Relaxed structures: Sb2AsSe2

Sheets with different numbers of layers were taken from layered Sb2AsSe2, stacked as in the bulk. Each sheet stands free in vacuum, and its atoms and in-plane lattice relaxed.

Sb2AsSe2 (C2/m), relaxed in HSE06+D3 (VASP):
{"group": "C2/m", "cell": {"a": 11.008, "b": 4.018, "c": 12.901, "beta": 114.44}, "sites": [["As", "4i", 0.1155, 0, 0.0115], ["Sb", "4i", 0.0862, 0, 0.3969], ["Sb", "4i", 0.2149, 0.5, 0.1632], ["Se", "4i", 0.0205, 0.5, 0.2296], ["Se", "4i", 0.1703, 0.5, 0.5778]]}

A sheet of Sb2AsSe2 (C2/m), 1 layer, relaxed in HSE06+D3 (VASP):
10
Lattice="12.1707 0.082 0 -0.6806 3.9319 0 0 0 15.9743" pbc="T T F"
Se 4.99 0.864 6.694
Sb 1.647 2.31 6.655
As 0.206 0.036 6.795
Sb 6.744 3.192 6.755
Se 9.064 1.569 6.865
Se 2.426 2.445 9.109
Sb 4.746 0.821 9.219
As 11.284 3.978 9.179
Sb 9.844 1.704 9.32
Se 6.5 3.15 9.28

A sheet of Sb2AsSe2 (C2/m), 1 layer, relaxed in rVV10 (our DFT code):
10
Lattice="12.2069 0.0245 0 -0.702 4.0556 0 0 0 15.9743" pbc="T T F"
Se 4.956 0.858 6.645
Sb 1.648 2.374 6.631
Sb 6.765 3.26 6.743
As 0.173 0.03 6.761
Se 9.144 1.583 6.802
Sb 4.74 0.821 9.232
Se 2.36 2.497 9.173
As 11.331 4.05 9.214
Sb 9.856 1.706 9.343
Se 6.548 3.222 9.33

A sheet of Sb2AsSe2 (C2/m), 1 layer, relaxed in r2SCAN+D3(BJ) (our DFT code):
10
Lattice="12.2344 0.0885 0 -0.6821 3.9406 0 0 0 15.9743" pbc="T T F"
Sb 1.648 2.315 6.647
Se 5.017 0.869 6.695
Sb 6.779 3.203 6.744
As 0.202 0.035 6.792
Se 9.118 1.578 6.867
Se 2.434 2.451 9.107
Sb 4.773 0.826 9.23
As 11.35 3.994 9.182
Sb 9.904 1.715 9.327
Se 6.535 3.161 9.28

A sheet of Sb2AsSe2 (C2/m), 2 layers, relaxed in HSE06+D3 (VASP):
20
Lattice="12.0374 0.0517 0 -0.683 3.9457 0 0 0 21.6165" pbc="T T F"
Se 4.968 0.86 6.718
Sb 1.599 2.309 6.672
Sb 6.726 3.196 6.803
As 0.168 0.029 6.872
Se 9.017 1.561 6.985
Se 2.378 2.444 9.124
Sb 4.681 0.81 9.25
Se 6.426 3.144 9.333
As 11.188 3.969 9.275
Sb 9.76 1.69 9.493
Sb 1.813 0.314 12.124
As -0.298 1.98 12.342
Se 4.463 2.805 12.284
Sb 6.892 1.193 12.366
Se 8.512 3.505 12.492
Se 2.556 0.442 14.631
As 11.405 1.974 14.745
Sb 4.163 2.753 14.813
Se 6.605 1.143 14.898
Sb 9.291 3.64 14.944

A sheet of Sb2AsSe2 (C2/m), 2 layers, relaxed in rVV10 (our DFT code):
20
Lattice="12.1654 0.0111 0 -0.7041 4.0676 0 0 0 21.6165" pbc="T T F"
Se 4.976 0.861 6.611
Sb 1.622 2.375 6.6
Sb 6.79 3.27 6.734
As 0.151 0.026 6.777
Se 9.141 1.582 6.865
Se 2.346 2.501 9.138
Sb 4.71 0.815 9.207
As 11.303 4.051 9.246
Se 6.514 3.222 9.332
Sb 9.847 1.705 9.46
Sb 1.842 0.319 12.157
Se 4.471 2.869 12.284
Sb 6.979 1.208 12.409
As -0.318 2.04 12.37
Se 8.639 3.59 12.478
Se 2.548 0.441 14.752
As 11.538 1.997 14.839
Sb 4.195 2.821 14.882
Se 6.713 1.162 15.006
Sb 9.363 3.716 15.016

A sheet of Sb2AsSe2 (C2/m), 2 layers, relaxed in r2SCAN+D3(BJ) (our DFT code):
20
Lattice="12.1111 0.0589 0 -0.6849 3.9567 0 0 0 21.6165" pbc="T T F"
Se 4.989 0.864 6.694
Sb 1.597 2.314 6.656
Sb 6.755 3.207 6.769
As 0.162 0.028 6.85
Se 9.064 1.569 6.955
Se 2.382 2.45 9.115
Sb 4.706 0.815 9.235
Se 6.462 3.156 9.311
As 11.245 3.984 9.256
Sb 9.813 1.699 9.468
Sb 1.832 0.317 12.149
Se 4.498 2.816 12.306
Sb 6.938 1.201 12.381
As -0.285 1.988 12.361
Se 8.578 3.523 12.502
Se 2.581 0.447 14.661
As 11.483 1.988 14.766
Sb 4.205 2.765 14.848
Se 6.656 1.152 14.923
Sb 9.363 3.658 14.96
